Relaxed structures from a DFT study of Pd on Ni's site in NiSi (Pnma)

They can include metastable forms and reference structures, such as a clean host or a free molecule. Learned potentials proposed many of the starting structures, and made any amorphous part.

A periodic cell (Ni47PdSi48), relaxed in PBEsol:
96
Lattice="0 0 -11.022 0 -10.0772 -5.511 -10.1986 0 -5.511" pbc="T T T"
Ni -10.145 -9.239 -21.015
Si -9.291 -9.237 -18.809
Si -9.295 -5.885 -18.815
Ni -7.696 -7.558 -18.259
Ni -5.143 -7.56 -17.571
Si -6.742 -9.229 -17.006
Si -6.733 -5.883 -17.014
Si -8.562 -7.561 -16.061
Si -3.457 -7.56 -16.061
Si -8.559 -4.206 -16.061
Si -8.559 -0.837 -16.061
Ni -10.148 -9.238 -15.505
Ni -5.047 -9.23 -15.509
Ni -10.145 -5.881 -15.504
Ni -5.046 -5.878 -15.505
Ni -10.143 -2.521 -15.506
Ni -7.602 -9.23 -14.811
Ni -2.491 -9.233 -14.813
Ni -7.609 -5.889 -14.812
Ni -2.491 -5.892 -14.811
Ni -7.622 -2.522 -14.809
Si -6.008 -7.559 -14.26
Si -0.903 -7.561 -14.26
Si -6.04 -4.262 -14.201
Si -6.041 -0.781 -14.201
Si -9.294 -9.235 -13.305
Si -4.182 -9.228 -13.314
Si -9.291 -5.883 -13.298
Si -4.18 -5.879 -13.3
Si -9.29 -2.522 -13.298
Si -4.14 -2.521 -13.208
Ni -2.593 -7.556 -12.75
Ni -7.696 -7.562 -12.749
Ni -7.716 -4.208 -12.727
Ni -2.586 -4.214 -12.739
Ni -7.716 -0.835 -12.727
Ni -2.586 -0.828 -12.74
Ni -5.143 -7.56 -12.06
Ni -0.046 -7.558 -12.057
Ni -0.047 -4.2 -12.059
Ni -5.147 -4.215 -12.035
Ni -5.147 -0.827 -12.036
Si -6.733 -9.237 -11.503
Si -1.623 -9.231 -11.517
Si -6.742 -5.891 -11.495
Si -1.63 -5.884 -11.499
Si -6.738 -2.521 -11.504
Si -1.631 -2.521 -11.504
Si -8.562 -7.559 -10.55
Si -3.457 -7.56 -10.55
Si -8.565 -4.203 -10.531
Si -3.454 -4.207 -10.534
Si -8.565 -0.84 -10.532
Si -3.454 -0.837 -10.534
Ni -5.046 -9.242 -9.994
Ni -10.147 -5.883 -9.994
Ni -5.047 -5.89 -9.998
Ni -10.151 -2.521 -9.993
Ni -5.049 -2.521 -9.998
Ni -7.609 -9.23 -9.301
Ni -2.491 -9.228 -9.3
Ni -7.602 -5.89 -9.3
Ni -2.491 -5.888 -9.302
Ni -7.6 -2.522 -9.298
Ni -2.494 -2.522 -9.303
Si -6.009 -4.208 -8.762
Si -0.902 -4.201 -8.755
Si -6.009 -0.835 -8.762
Si -0.902 -0.842 -8.755
Si -6.008 -7.561 -8.749
Si -0.904 -7.56 -8.749
Si -4.18 -9.241 -7.79
Si -4.182 -5.892 -7.803
Si -9.286 -2.522 -7.791
Si -4.186 -2.522 -7.798
Ni -7.705 -4.229 -7.254
Ni -2.588 -4.205 -7.252
Ni -7.705 -0.815 -7.254
Ni -2.588 -0.838 -7.253
Ni -2.593 -7.564 -7.239
Ni -5.141 -4.224 -6.578
Ni -5.141 -0.818 -6.578
Ni -0.046 -7.562 -6.546
Ni -0.045 -4.2 -6.546
Ni -0.045 -0.843 -6.547
Si -6.798 -2.522 -6.074
Si -1.63 -9.236 -5.988
Si -1.623 -5.889 -6.005
Si -1.634 -2.521 -6.001
Si -3.408 -4.245 -5.07
Si -3.408 -0.798 -5.071
Pd -5.061 -2.521 -4.489
Ni -2.484 -2.521 -3.786
Si -0.91 -4.203 -3.24
Si -0.91 -0.84 -3.24
Ni -0.047 -0.843 -1.037
